Relaxed point defects in LiNO3 (P4332)

Each is one defect in a periodic cell, named by the atoms that it adds and removes. Nearby atoms may have rearranged, and its site needn't be the most stable one. Unless it was free, the lattice is the bulk crystal's, which may come from another functional.

One O vacancy (Li12N12O35, charge +1, atomic moments summing to 0.8 μB), loosely relaxed in r2SCAN:
59
Lattice="6.9473 0 -6.9473 0 6.9473 -6.9473 6.9473 6.9473 6.9473" pbc="T T T"
N 7.823 7.818 -12.994
O 6.082 5.249 -10.399
O 8.806 6.835 -9.542
O 3.5 6.079 -8.675
O 10.372 9.526 -8.553
Li 10.058 7.588 -8.044
O 5.25 3.503 -7.864
Li 2.518 7.758 -7.837
N 11.323 9.547 -7.716
O 4.155 8.67 -6.823
O 8.723 7.311 -6.441
N 7.79 8.054 -6.281
Li 6.094 2.58 -6.187
O 1.752 6.912 -6.052
Li 5.564 9.738 -5.828
O 6.896 8.095 -5.472
O 6.967 4.5 -5.362
O 6.957 0.912 -5.134
O 6.832 11.253 -5.09
O 5.251 3.456 -4.491
N 6.088 4.389 -4.462
Li 0.87 6.065 -4.349
O 12.146 10.404 -4.341
N 13.038 11.297 -4.336
Li 7.791 5.943 -4.163
O 5.096 10.432 -4.051
N 6.014 11.311 -4.13
O 2.602 5.009 -3.55
O 6.06 5.226 -3.507
O 9.552 5.255 -3.496
O 9.56 12.125 -3.512
Li 4.396 4.125 -2.704
O 8.66 7.105 -2.737
N 2.669 5.866 -2.644
N 9.536 6.197 -2.647
Li 11.295 11.307 -2.627
N 9.552 13.014 -2.617
Li 11.234 4.44 -2.39
O 3.547 2.458 -1.839
O 3.576 5.785 -1.754
O 10.373 9.601 -1.767
O 10.377 6.214 -1.717
N 4.329 2.5 -0.86
N 11.284 9.579 -0.895
O 5.286 3.328 -0.836
Li 9.53 7.915 -0.838
O 5.154 10.528 -0.716
O 0.871 1.738 -0.021
O 4.535 8.556 0
O 7.808 8.684 0.005
O 11.281 8.686 -0.002
O 8.669 6.86 0.839
N 7.801 7.771 0.881
Li 6.169 9.563 0.931
O 6.995 11.291 1.732
O 6.928 7.778 1.789
Li 7.817 6.071 2.633
O 6.086 5.273 3.671
O 8.646 6.945 4.342

One interstitial O atom (Li12N12O37, charge -2), loosely relaxed in r2SCAN:
61
Lattice="6.9473 0 -6.9473 0 6.9473 -6.9473 6.9473 6.9473 6.9473" pbc="T T T"
Li 7.852 6.193 -11.302
O 5.987 5.399 -10.496
Li 11.225 11.195 -9.583
O 8.52 6.836 -9.504
O 3.361 6.036 -8.775
O 10.298 9.64 -8.639
O 5.26 3.674 -7.893
Li 2.564 7.692 -7.899
N 11.171 9.664 -7.749
O 7.691 1.849 -7.042
O 4.301 8.396 -6.949
O 7.944 8.574 -6.882
O 11.21 8.846 -6.796
N 7.729 0.962 -6.15
O 1.642 6.989 -6.193
Li 6.047 2.758 -6.032
N 7.967 7.678 -6.031
Li 6.014 9.195 -6.045
O 8.934 6.873 -5.88
O 6.833 10.937 -5.264
O 6.9 1.001 -5.197
O 6.957 7.551 -5.247
O 6.921 4.372 -5.142
O 12.115 10.538 -4.456
N 5.942 10.998 -4.384
N 12.985 11.451 -4.436
Li 7.827 5.999 -4.303
O 5.249 3.389 -4.164
O 5.149 10.02 -4.217
N 6.12 4.273 -4.142
O 2.659 5.361 -3.724
O 9.413 12.128 -3.623
O 9.497 5.136 -3.398
O 6.268 5.079 -3.183
Li 11.191 11.422 -2.763
N 2.558 6.055 -2.673
N 9.363 12.98 -2.709
N 9.577 6.106 -2.593
O 8.722 7.033 -2.638
O 10.531 9.609 -1.92
O 3.425 5.971 -1.763
O 3.394 2.466 -1.705
O 10.509 6.147 -1.746
Li 5.25 5.181 -1.347
Li 9.639 7.926 -0.965
N 11.377 9.679 -0.985
N 4.316 2.397 -0.866
O 5.17 10.535 -0.866
O 5.254 3.234 -0.801
O 11.387 8.799 -0.076
Li 3.818 6.889 0.012
O 8.136 9.066 -0.045
O 5.423 6.139 0.132
O 8.737 7.093 0.672
N 7.992 8.103 0.771
Li 6.085 9.669 0.756
Li 6.606 6.098 1.416
O 7.065 8.136 1.621
O 6.952 11.459 1.646
O 5.79 5.1 3.25
O 8.453 6.88 4.344

One interstitial O atom (Li12N12O37, charge -1, atomic moments summing to 0.8 μB), loosely relaxed in r2SCAN:
61
Lattice="6.9473 0 -6.9473 0 6.9473 -6.9473 6.9473 6.9473 6.9473" pbc="T T T"
Li 7.845 6.208 -11.293
O 5.933 5.401 -10.453
O 8.524 6.817 -9.458
O 3.256 6.036 -8.828
O 10.431 9.527 -8.705
Li 2.503 7.69 -7.929
O 5.217 3.698 -7.813
O 7.648 1.854 -7.031
O 4.321 8.367 -6.98
O 8.048 8.571 -6.864
O 1.64 7.007 -6.182
N 7.715 0.97 -6.139
Li 6.066 9.137 -6.085
Li 6.006 2.729 -5.976
N 8.024 7.672 -6.015
O 9.001 6.878 -5.839
O 6.995 7.521 -5.271
O 6.838 10.886 -5.302
O 6.893 0.99 -5.178
O 6.906 4.332 -5.077
O 12.048 10.59 -4.514
N 5.966 10.984 -4.399
N 12.927 11.491 -4.423
Li 7.84 5.97 -4.289
N 6.135 4.252 -4.06
O 5.217 10.006 -4.138
O 5.259 3.378 -4.03
O 2.732 5.422 -3.707
O 9.314 12.153 -3.678
O 9.533 5.137 -3.393
O 6.315 5.091 -3.125
Li 11.098 11.41 -2.776
N 9.272 13.016 -2.771
N 2.595 6.097 -2.659
N 9.598 6.117 -2.598
O 8.731 7.032 -2.646
Li 4.318 11.257 -2.619
O 10.514 9.625 -1.889
O 10.536 6.171 -1.759
O 3.48 6.057 -1.747
O 3.327 2.551 -1.616
Li 5.17 5.107 -1.497
Li 9.656 7.942 -0.979
N 4.395 9.564 -0.919
N 11.337 9.709 -0.931
O 5.224 10.541 -0.923
N 4.25 2.44 -0.79
O 5.138 3.336 -0.653
Li 3.71 6.911 -0.006
O 4.58 8.671 -0.043
O 11.323 8.826 -0.021
O 8.127 9.056 -0.044
O 5.435 6.024 0.193
O 8.531 6.984 0.532
N 7.884 8.055 0.688
Li 6.193 9.84 0.74
Li 6.824 6.035 1.532
O 6.964 8.118 1.547
O 6.923 11.523 1.68
O 5.813 5.129 3.17
O 8.389 6.949 4.26

O in place of one Li atom (Li11N12O37, charge +1), loosely relaxed in r2SCAN:
60
Lattice="6.9473 0 -6.9473 0 6.9473 -6.9473 6.9473 6.9473 6.9473" pbc="T T T"
O 7.101 7.815 -12.079
O 6.155 5.273 -10.392
O 8.773 7.07 -9.462
O 3.467 5.978 -8.73
O 10.276 10.008 -8.365
O 5.48 3.58 -7.895
Li 2.577 7.667 -7.906
Li 9.647 7.706 -7.674
N 11.236 9.806 -7.539
O 4.403 8.45 -7.216
O 7.928 8.732 -6.997
O 11.203 8.724 -6.888
Li 6.055 9.479 -6.463
O 1.839 6.822 -6.106
N 0.997 7.755 -6.071
N 7.81 7.868 -6.094
Li 6.337 2.576 -6.002
O 8.664 6.943 -5.981
O 6.82 7.919 -5.307
O 6.96 4.312 -5.11
Li 7.355 6.187 -4.514
O 5.179 3.357 -4.275
N 5.987 4.307 -4.29
Li 0.946 6.09 -4.306
N 13.164 11.259 -4.255
O 12.282 10.35 -4.22
O 9.58 11.982 -3.567
O 5.849 5.286 -3.5
O 2.58 5.234 -3.425
O 9.927 4.864 -3.343
O 8.462 6.866 -2.878
O 10.931 4.444 -2.766
Li 4.185 4.265 -2.653
N 9.517 12.863 -2.665
Li 11.381 11.316 -2.624
N 2.634 6.104 -2.511
N 9.47 6.349 -2.48
O 3.339 2.475 -1.915
O 3.495 6.001 -1.593
O 10.259 6.585 -1.618
O 10.526 9.654 -1.599
O 5.208 3.323 -1.164
N 4.311 2.427 -1.119
N 11.523 9.678 -0.817
O 5.197 10.625 -0.427
Li 9.773 8.213 -0.307
O 0.984 1.696 -0.023
O 7.852 8.707 0.111
O 11.583 8.824 0.124
N 7.817 7.741 0.93
O 8.782 6.92 0.964
Li 6.167 9.534 1.034
O 6.938 4.381 1.618
O 6.847 7.61 1.71
O 7.144 11.199 1.843
O 4.968 3.499 1.885
N 5.829 4.319 2.216
Li 7.882 5.897 2.539
O 5.652 5.14 3.186
O 8.559 6.74 4.291

O in place of one Li atom (Li11N12O37, charge -1), loosely relaxed in r2SCAN:
60
Lattice="6.9473 0 -6.9473 0 6.9473 -6.9473 6.9473 6.9473 6.9473" pbc="T T T"
O 6.193 5.132 -10.376
O 8.58 7.084 -9.662
O 3.652 6.256 -8.61
O 10.019 9.871 -8.207
O 4.969 3.378 -7.82
Li 9.493 7.92 -7.681
N 11.018 9.789 -7.457
O 11.779 10.746 -7.212
O 7.328 8.785 -7.066
O 7.674 1.789 -7.033
O 11.264 8.649 -6.9
O 4.104 9.097 -6.603
N 7.696 0.876 -6.163
Li 5.87 2.553 -6.143
O 1.691 6.985 -6.143
O 8.441 7.156 -6.101
N 7.441 7.967 -6.146
O 6.773 0.806 -5.305
O 6.859 4.426 -5.302
O 6.602 7.884 -5.202
Li 5.332 9.963 -5.126
O 6.985 11.08 -4.663
O 5.102 3.462 -4.432
N 5.966 4.383 -4.416
Li 0.849 6.05 -4.424
Li 7.635 6.255 -4.424
O 10.011 5.06 -4.316
N 13.148 11.125 -4.267
O 12.28 10.219 -4.185
O 9.896 12.364 -3.556
O 2.587 5.294 -3.528
O 5.932 5.261 -3.508
N 6.739 10.893 -3.407
N 10.124 5.976 -3.253
O 6.024 9.929 -3.073
O 8.991 6.45 -2.905
O 11.196 6.283 -2.786
N 2.528 6.204 -2.644
Li 11.377 11.336 -2.576
O 7.227 11.707 -2.592
N 9.802 13.235 -2.644
Li 4.276 4.445 -2.543
O 10.208 9.418 -1.904
O 3.475 2.734 -1.665
O 3.364 6.211 -1.703
Li 9.287 7.607 -1.232
N 11.05 9.399 -0.972
Li 2.62 1.06 -0.864
O 5.075 3.833 -0.672
N 4.235 2.917 -0.65
O 7.663 8.418 -0.218
O 11.046 8.467 -0.128
O 8.603 6.618 0.593
N 7.761 7.548 0.703
Li 6.03 9.4 0.836
O 7.025 7.627 1.719
O 7.07 11.102 1.771
O 4.277 4.69 2.15
Li 7.929 5.868 2.641
O 8.912 7.171 4.238

O in place of one N atom (Li12N11O37, charge +1, atomic moments summing to 1.7 μB), loosely relaxed in r2SCAN:
60
Lattice="6.9473 0 -6.9473 0 6.9473 -6.9473 6.9473 6.9473 6.9473" pbc="T T T"
O 5.941 5.127 -10.383
O 8.649 6.908 -9.514
O 3.429 6.007 -8.692
O 10.331 9.611 -8.701
O 4.991 3.524 -7.814
Li 9.519 7.888 -7.804
N 11.217 9.593 -7.804
O 6.878 1.334 -7.057
O 4.486 8.64 -6.966
O 7.785 8.672 -6.966
O 11.207 8.689 -6.92
O 8.685 6.842 -6.167
N 7.798 7.739 -6.116
Li 5.499 2.907 -5.969
O 2.01 7.535 -5.976
Li 6.154 9.509 -5.964
O 0.918 7.083 -5.655
O 6.912 4.249 -5.222
O 6.928 7.714 -5.203
O 6.984 11.23 -5.171
Li 7.917 6.044 -4.391
O 11.976 10.369 -4.444
O 5.21 10.337 -4.265
N 6.084 11.246 -4.285
N 12.92 11.186 -4.344
N 6.167 4.283 -4.203
O 5.227 3.435 -4.085
Li 0.855 5.651 -3.954
O 2.757 5.214 -3.454
O 9.625 5.2 -3.535
O 9.401 12.113 -3.51
O 6.335 5.16 -3.324
O 8.673 6.968 -2.686
Li 11.098 11.189 -2.709
Li 11.289 4.36 -2.583
N 2.705 6.138 -2.588
N 9.583 6.094 -2.645
N 9.481 13.015 -2.643
Li 4.545 4.524 -2.394
O 3.631 6.271 -1.753
O 10.249 9.479 -1.841
O 3.538 2.768 -1.674
O 10.439 6.109 -1.72
Li 2.971 0.907 -1.158
Li 9.364 7.766 -0.926
N 11.037 9.578 -0.872
N 4.434 2.701 -0.779
O 5.173 10.473 -0.838
O 5.269 3.628 -0.659
O 0.972 1.842 -0.488
O 7.684 8.658 -0.071
O 10.941 8.793 0.115
O 8.598 6.881 0.822
N 7.71 7.778 0.832
Li 5.985 9.471 0.83
O 6.841 7.793 1.746
O 6.959 11.129 1.817
Li 7.728 6.057 2.535
O 6.061 5.222 3.522
O 8.685 7.046 4.281

O in place of one N atom (Li12N11O37, charge -1), loosely relaxed in r2SCAN:
60
Lattice="6.9473 0 -6.9473 0 6.9473 -6.9473 6.9473 6.9473 6.9473" pbc="T T T"
O 7.592 7.785 -12.284
O 6.114 5.186 -10.344
O 8.646 6.908 -9.451
O 10.392 9.535 -8.713
O 3.493 5.945 -8.603
Li 9.577 7.739 -7.813
N 11.264 9.55 -7.804
O 7.488 1.774 -7.618
O 5.029 3.48 -7.61
O 4.432 8.568 -6.978
O 7.869 8.71 -6.953
O 6.686 0.957 -6.864
O 11.272 8.654 -6.915
Li 6.498 2.767 -6.378
N 7.855 7.822 -6.061
Li 6.067 9.524 -6.115
O 8.738 6.919 -6.049
O 1.943 7.506 -5.713
O 6.958 4.401 -5.251
O 6.95 7.833 -5.181
O 6.994 11.247 -5.214
Li 1.184 6.029 -4.819
O 12.177 10.382 -4.351
O 5.258 3.411 -4.289
N 6.102 4.329 -4.318
Li 7.791 6.068 -4.348
O 5.189 10.381 -4.349
N 6.096 11.258 -4.331
N 13.073 11.285 -4.309
O 2.636 5.226 -3.544
O 9.569 5.189 -3.496
O 9.641 12.113 -3.535
O 6.122 5.221 -3.413
O 8.642 6.976 -2.652
Li 4.375 4.331 -2.563
Li 11.291 4.352 -2.598
N 2.608 6.055 -2.593
N 9.549 6.095 -2.617
Li 11.316 11.202 -2.57
N 9.603 12.961 -2.587
O 10.287 9.601 -1.759
O 3.419 2.594 -1.714
O 3.527 6.018 -1.71
O 10.425 6.119 -1.715
N 4.355 2.545 -0.876
O 5.247 3.458 -0.875
Li 9.365 7.898 -0.934
O 5.186 10.465 -0.834
Li 2.255 0.942 -0.677
N 11.016 9.613 -0.708
O 7.604 8.61 -0.073
O 10.757 8.822 0.22
O 8.553 6.829 0.772
N 7.67 7.723 0.829
Li 6.037 9.565 0.914
O 7.013 11.286 1.733
O 6.855 7.753 1.788
Li 7.868 6.064 2.659
O 6.1 5.195 3.519
O 8.716 6.907 4.355

O in place of one N atom (Li12N11O37, charge -5, atomic moments summing to 3.1 μB), loosely relaxed in r2SCAN:
60
Lattice="6.9473 0 -6.9473 0 6.9473 -6.9473 6.9473 6.9473 6.9473" pbc="T T T"
O 6.683 7.492 -12.233
O 6.15 5.145 -10.253
O 8.703 7.055 -9.645
O 3.601 6.182 -8.715
O 10.411 9.571 -8.704
Li 9.55 7.813 -7.847
N 11.287 9.581 -7.771
O 5.168 3.667 -7.593
O 7.486 1.654 -7.173
O 7.785 8.707 -7.031
O 11.29 8.646 -6.889
O 4.225 8.719 -6.846
O 7.267 0.341 -6.597
O 1.617 6.682 -6.396
O 8.71 6.893 -6.136
N 7.801 7.796 -6.122
Li 6.041 9.508 -6.093
Li 6.171 2.357 -5.881
O 6.865 7.762 -5.248
O 7.032 11.221 -5.236
O 7.09 4.251 -5.104
Li 0.983 6.124 -4.581
Li 7.983 6.082 -4.261
O 5.226 10.334 -4.316
O 12.146 10.337 -4.255
N 6.133 11.23 -4.319
O 5.286 3.357 -4.196
N 6.161 4.291 -4.241
N 13.082 11.219 -4.231
O 2.7 5.263 -3.627
O 9.698 5.273 -3.569
O 9.593 12.138 -3.498
O 6.084 5.262 -3.419
N 9.86 6.385 -2.846
N 2.677 6.165 -2.71
O 8.755 7.127 -2.714
Li 4.327 4.372 -2.57
N 9.612 13.088 -2.63
Li 11.236 4.487 -2.545
Li 11.314 11.345 -2.543
O 3.308 2.717 -1.701
O 3.524 6.107 -1.738
O 10.592 6.241 -1.738
O 10.402 9.677 -1.651
Li 9.539 7.76 -0.955
O 5.207 3.513 -0.858
Li 2.34 1 -0.795
N 4.236 2.667 -0.814
O 5.243 10.486 -0.784
N 11.246 9.695 -0.697
O 7.821 8.708 -0.027
O 11.208 8.796 0.189
O 8.734 6.883 0.881
N 7.818 7.779 0.858
Li 6.082 9.518 0.928
O 6.912 7.784 1.773
O 7.038 11.192 1.815
Li 7.844 6.062 2.612
O 6.158 5.181 3.539
O 8.715 7.048 4.273

O in place of one N atom (Li12N11O37, charge -2, atomic moments summing to 0.9 μB), loosely relaxed in r2SCAN:
60
Lattice="6.9473 0 -6.9473 0 6.9473 -6.9473 6.9473 6.9473 6.9473" pbc="T T T"
O 6.866 7.328 -12.607
O 5.848 5.185 -10.355
O 8.162 6.883 -8.777
O 3.396 6.14 -8.703
O 10.267 9.707 -8.596
N 11.213 9.651 -7.766
O 5.539 3.022 -7.695
Li 9.482 7.89 -7.644
O 4.552 8.722 -7.061
Li 3.053 7.352 -6.952
O 0.598 7.2 -6.883
O 11.255 8.739 -6.899
O 8.004 8.945 -6.635
Li 6.787 2.28 -6.177
Li 5.988 9.629 -6.005
O 8.697 7.046 -5.796
N 7.867 8.006 -5.809
O 2.944 6.174 -5.59
O 7.092 4.018 -5.143
Li 1.223 5.992 -5.049
O 6.898 8.008 -5.01
O 4.964 3.552 -4.87
N 5.935 4.301 -4.681
Li 7.701 5.949 -4.387
O 12.007 10.363 -4.397
Li 3.698 5.245 -4.27
N 12.899 11.276 -4.3
O 5.09 10.496 -4.218
O 5.811 5.383 -4.03
O 9.474 12.072 -3.478
O 9.405 5.213 -3.428
O 2.009 5.308 -3.134
N 9.527 13.106 -2.705
N 9.42 6.132 -2.563
O 8.517 7.009 -2.566
Li 11.108 11.24 -2.611
Li 11.186 4.441 -2.533
N 2.181 6.201 -2.273
O 3.905 2.754 -1.982
O 3.351 6.461 -1.845
O 10.342 6.166 -1.703
O 10.513 9.608 -1.641
N 4.601 2.744 -0.97
Li 9.458 7.951 -0.879
O 5.182 10.522 -0.854
N 11.405 9.344 -0.752
O 5.419 3.678 -0.692
O 1.319 1.416 -0.175
O 7.692 8.728 -0.048
O 11.152 8.448 0.082
O 8.542 6.872 0.738
N 7.672 7.784 0.794
Li 6.033 9.625 0.912
O 6.792 7.769 1.691
O 6.907 11.253 1.818
O 6.908 4.388 1.864
Li 7.868 6.056 2.546
N 5.989 4.435 2.724
O 5.963 5.359 3.582
O 8.763 7.114 4.003

Li in place of one O atom (Li13N12O35, charge +1), loosely relaxed in r2SCAN:
60
Lattice="6.9473 0 -6.9473 0 6.9473 -6.9473 6.9473 6.9473 6.9473" pbc="T T T"
O 6.173 5.302 -10.538
O 8.993 7.071 -8.974
O 3.549 6.223 -8.826
O 5.294 3.557 -7.996
O 9.449 10.053 -7.749
O 11.565 10.603 -7.736
N 10.633 9.8 -7.445
Li 10.019 7.073 -7.134
Li 7.658 9.569 -6.996
O 4.551 8.585 -6.912
O 10.956 8.74 -6.827
Li 6.13 2.627 -6.281
O 1.937 7.041 -6.137
O 8.687 6.889 -5.784
N 7.752 7.733 -5.839
O 6.758 10.603 -5.411
O 7.04 0.908 -5.29
O 7.03 4.222 -5.167
Li 5.341 8.679 -5.168
O 6.824 7.508 -5.01
O 5.033 3.474 -4.674
Li 0.965 6.07 -4.518
O 12.097 10.566 -4.537
N 13.049 11.393 -4.514
N 6.005 4.241 -4.433
N 6.126 10.948 -4.39
Li 7.822 5.834 -4.141
O 5.236 10.182 -3.902
O 9.534 12.292 -3.638
O 5.943 5.032 -3.449
O 9.767 5.191 -3.385
O 2.509 5.411 -3.394
Li 4.106 4.133 -2.958
Li 11.323 11.417 -2.74
N 9.575 13.175 -2.74
N 9.703 6.172 -2.593
O 8.659 6.879 -2.563
N 2.68 6.032 -2.304
O 3.971 2.483 -1.869
O 10.352 9.739 -1.851
O 10.684 6.427 -1.842
O 3.537 5.575 -1.481
O 6.023 2.741 -1.161
Li 2.718 1.004 -0.964
N 4.87 2.299 -1.001
Li 9.498 8.011 -0.976
N 11.29 9.675 -1.005
O 7.634 8.772 -0.231
O 0.993 1.846 -0.098
O 11.279 8.779 -0.12
O 8.587 7.048 0.734
N 7.663 7.909 0.686
Li 5.915 9.648 0.671
N 1.007 0.951 0.792
O 6.981 11.351 1.525
O 6.76 7.912 1.57
Li 7.815 6.331 2.543
O 6.33 5.107 3.125
O 8.685 7.128 4.247
Li 4.653 4.701 4.467

Li in place of one O atom (Li13N12O35, charge -1, atomic moments summing to 1.5 μB), loosely relaxed in r2SCAN:
60
Lattice="6.9473 0 -6.9473 0 6.9473 -6.9473 6.9473 6.9473 6.9473" pbc="T T T"
Li 7.796 6.211 -11.356
O 5.971 5.415 -10.561
O 8.536 7.02 -9.306
O 3.491 6.297 -8.78
O 9.777 9.566 -8.206
Li 8.091 8.519 -8.059
O 5.239 3.556 -8.017
O 11.769 10.435 -7.725
N 10.875 9.519 -7.574
Li 10.344 6.839 -6.973
O 4.636 8.704 -6.967
O 11.186 8.528 -6.814
Li 6.15 2.721 -6.285
N 7.99 7.617 -6.178
O 1.922 7.108 -6.126
O 8.841 6.675 -5.89
Li 5.883 9.146 -5.526
O 7.013 1.017 -5.336
O 7.072 7.723 -5.269
O 6.958 4.362 -5.247
O 6.779 11.063 -5.132
O 4.967 3.612 -4.747
N 5.935 4.39 -4.507
O 12.057 10.536 -4.454
N 12.936 11.445 -4.483
Li 7.772 6.062 -4.283
N 5.948 11.146 -4.171
O 5.084 10.223 -3.994
O 5.877 5.189 -3.53
O 2.37 5.295 -3.512
O 9.406 12.258 -3.487
O 9.469 5.154 -3.291
Li 4.049 4.31 -2.967
Li 11.196 11.426 -2.717
N 9.485 13.221 -2.665
N 2.421 6.056 -2.466
N 9.457 6.117 -2.474
O 8.51 6.952 -2.488
Li 11.254 4.473 -2.381
O 4.168 2.578 -2.001
O 10.289 9.686 -1.807
O 3.388 5.859 -1.634
O 10.404 6.247 -1.643
O 6.279 2.541 -1.282
N 5.052 2.291 -1.119
N 11.26 9.642 -0.999
Li 2.874 1.147 -0.891
Li 9.465 7.936 -0.836
O 1.061 1.962 -0.096
O 11.309 8.741 -0.118
O 7.712 8.767 0.031
N 1.02 1.043 0.776
Li 5.926 9.592 0.753
O 8.598 6.937 0.863
N 7.686 7.816 0.87
O 6.882 11.427 1.575
O 6.737 7.737 1.702
Li 7.64 6.005 2.569
O 5.967 5.21 3.555
O 8.623 7.187 4.266

N in place of one O atom (Li12N13O35, charge +1), loosely relaxed in r2SCAN:
60
Lattice="6.9473 0 -6.9473 0 6.9473 -6.9473 6.9473 6.9473 6.9473" pbc="T T T"
O 6.979 7.805 -12.089
O 6.079 5.232 -10.384
O 8.838 6.737 -9.528
O 3.504 6.095 -8.677
O 10.225 9.48 -8.482
Li 9.987 7.442 -7.883
O 5.253 3.47 -7.849
Li 2.547 7.775 -7.819
N 11.215 9.512 -7.697
N 7.675 8.874 -7.367
O 4.181 8.681 -6.799
N 7.723 8.068 -6.421
O 8.732 7.292 -6.326
Li 6.133 2.589 -6.177
O 1.79 6.878 -6.049
N 0.904 7.777 -6.047
Li 5.6 9.592 -5.651
O 6.79 8.006 -5.555
O 7.041 4.546 -5.478
O 6.765 11.257 -5.015
N 6.187 4.478 -4.56
O 5.385 3.501 -4.511
Li 7.786 6.286 -4.516
Li 0.895 6.035 -4.322
O 12.125 10.407 -4.344
N 13.023 11.294 -4.334
N 5.947 11.333 -4.057
O 5.02 10.467 -3.962
O 6.128 5.378 -3.675
O 9.48 5.446 -3.656
O 2.65 4.939 -3.556
O 9.542 12.121 -3.492
Li 4.472 4.102 -2.825
O 8.561 7.219 -2.786
N 9.423 6.306 -2.735
N 2.719 5.787 -2.636
Li 11.287 11.28 -2.602
N 9.552 13.026 -2.615
Li 11.168 4.553 -2.336
O 3.682 2.468 -1.854
O 3.634 5.7 -1.758
O 10.232 6.234 -1.764
O 10.356 9.586 -1.735
N 11.278 9.556 -0.874
N 4.434 2.459 -0.85
O 5.455 3.211 -0.822
Li 9.489 7.905 -0.841
O 5.009 10.526 -0.717
O 0.884 1.709 -0.009
O 4.519 8.52 -0.01
O 7.791 8.691 0.043
O 11.284 8.665 0.018
O 8.645 6.861 0.883
N 7.78 7.775 0.914
Li 6.115 9.558 0.916
O 6.972 11.292 1.725
O 6.894 7.79 1.812
Li 7.765 6.049 2.65
O 6.024 5.302 3.742
O 8.659 6.971 4.334

One interstitial Li atom (Li33N32O96, charge +1), relaxed in r2SCAN:
161
Lattice="13.8945 0 0 0 13.8945 0 0 0 13.8945" pbc="T T T"
O 11.291 1.678 0.022
O 0.927 1.767 0.014
O 11.304 8.619 0.017
O 0.858 8.727 0.006
O 4.371 8.655 0.016
O 8.699 6.905 0.841
N 0.896 0.896 0.927
N 7.801 0.853 0.892
Li 13.019 2.617 0.874
O 1.768 6.949 0.892
N 0.868 7.835 0.903
N 7.815 7.807 0.853
Li 6.105 9.575 0.889
Li 13.005 9.58 0.884
O 8.709 13.877 0.895
Li 6.064 2.533 0.973
O 1.782 13.886 0.959
O 0.019 4.364 1.721
O 6.925 4.356 1.689
O 6.926 7.805 1.749
O 0.013 11.314 1.734
O 6.965 11.293 1.736
O 6.91 0.841 1.789
O 13.881 0.915 1.795
O 13.879 7.834 1.798
O 5.157 3.443 2.594
O 12.11 3.475 2.577
N 6.045 4.345 2.596
N 13.014 4.355 2.606
Li 7.808 6.084 2.611
O 5.176 10.385 2.603
O 12.105 10.425 2.592
N 6.065 11.281 2.622
N 13.008 11.307 2.618
Li 0.845 6.093 2.656
Li 0.851 13.031 2.668
Li 7.812 13.009 2.652
O 9.526 5.178 3.431
O 2.579 5.18 3.484
O 6.05 5.223 3.496
O 13.018 5.223 3.52
O 2.593 12.115 3.49
O 9.531 12.125 3.487
O 6.058 12.16 3.525
O 13.011 12.178 3.53
Li 4.301 4.33 4.317
Li 11.273 4.341 4.325
N 9.534 6.07 4.325
O 8.643 6.964 4.331
Li 11.268 11.288 4.343
O 1.724 0.017 4.38
O 8.667 0.031 4.374
N 2.581 6.061 4.388
O 1.696 6.958 4.398
Li 4.326 11.262 4.352
N 2.609 13.01 4.377
N 9.552 13.027 4.37
O 3.433 2.579 5.173
O 10.424 2.599 5.17
O 10.432 6.068 5.209
O 3.435 9.524 5.196
O 10.374 9.546 5.179
O 10.459 13.031 5.247
O 3.472 6.041 5.281
O 3.508 13.01 5.263
N 4.344 2.597 6.041
O 5.251 3.477 5.988
Li 9.546 7.821 6.047
Li 2.603 0.848 6.093
Li 9.595 0.866 6.088
N 11.306 2.621 6.071
O 12.182 3.53 6.076
Li 2.597 7.809 6.114
N 4.33 9.535 6.086
N 11.267 9.557 6.071
O 5.213 10.436 6.083
O 12.148 10.461 6.072
O 7.888 1.793 6.938
O 7.787 8.722 6.926
O 4.356 1.741 6.97
O 11.312 1.735 6.97
O 0.904 1.786 6.968
O 4.34 8.646 6.982
O 0.879 8.712 6.957
O 11.279 8.665 6.963
Li 6.167 2.646 7.65
N 7.854 0.91 7.844
Li 13.024 2.617 7.8
O 8.701 6.924 7.768
N 7.802 7.814 7.797
Li 6.069 9.57 7.814
Li 13 9.585 7.8
O 1.784 0.001 7.873
O 8.722 0 7.866
N 0.894 0.896 7.864
O 1.764 6.959 7.92
N 0.872 7.851 7.875
O 6.947 0.949 8.721
O 13.889 0.902 8.749
O 0.038 4.357 8.71
O 6.925 4.37 8.651
O 6.925 7.786 8.705
O 0.002 11.309 8.677
O 6.959 11.315 8.675
O 13.861 7.876 8.758
O 5.087 3.524 9.429
O 12.125 3.444 9.534
N 6.027 4.36 9.524
Li 7.915 6.064 9.461
O 5.176 10.404 9.549
O 12.106 10.4 9.54
N 13.008 4.339 9.571
Li 0.728 6.172 9.62
N 6.059 11.308 9.555
N 12.999 11.29 9.566
Li 0.834 13.015 9.575
Li 7.807 13.038 9.571
Li 3.433 3.44 10.383
O 9.529 5.151 10.371
O 2.575 12.108 10.415
O 9.512 12.102 10.423
O 6.037 12.201 10.447
O 2.551 5.13 10.489
O 6.088 5.186 10.476
O 12.975 5.223 10.474
O 13 12.16 10.479
O 1.729 0.013 11.325
O 8.643 0.005 11.312
Li 11.25 4.277 11.28
N 9.52 6.024 11.285
N 2.618 6.068 11.33
O 8.616 6.908 11.299
O 1.74 6.957 11.324
Li 4.332 11.264 11.272
Li 11.252 11.253 11.291
N 2.589 12.983 11.319
N 9.522 12.993 11.316
O 3.52 2.505 12.049
O 10.383 2.566 12.137
O 3.476 9.545 12.128
O 10.407 9.49 12.118
Li 5.231 5.226 12.178
O 10.409 6.013 12.174
O 3.551 6.131 12.18
O 3.466 12.94 12.228
O 10.41 12.981 12.211
Li 9.55 0.83 13.047
N 4.357 2.589 12.989
N 11.289 2.562 13.019
O 12.189 3.445 12.998
Li 9.578 7.781 13.031
N 11.292 9.511 13.019
N 4.372 9.551 13.021
O 5.255 10.446 13.02
O 12.162 10.422 13.024
Li 2.631 0.706 13.136
O 5.19 3.537 13.053
Li 2.555 7.934 13.058
O 4.358 1.714 13.882
O 7.775 1.745 13.892
O 7.821 8.707 13.865
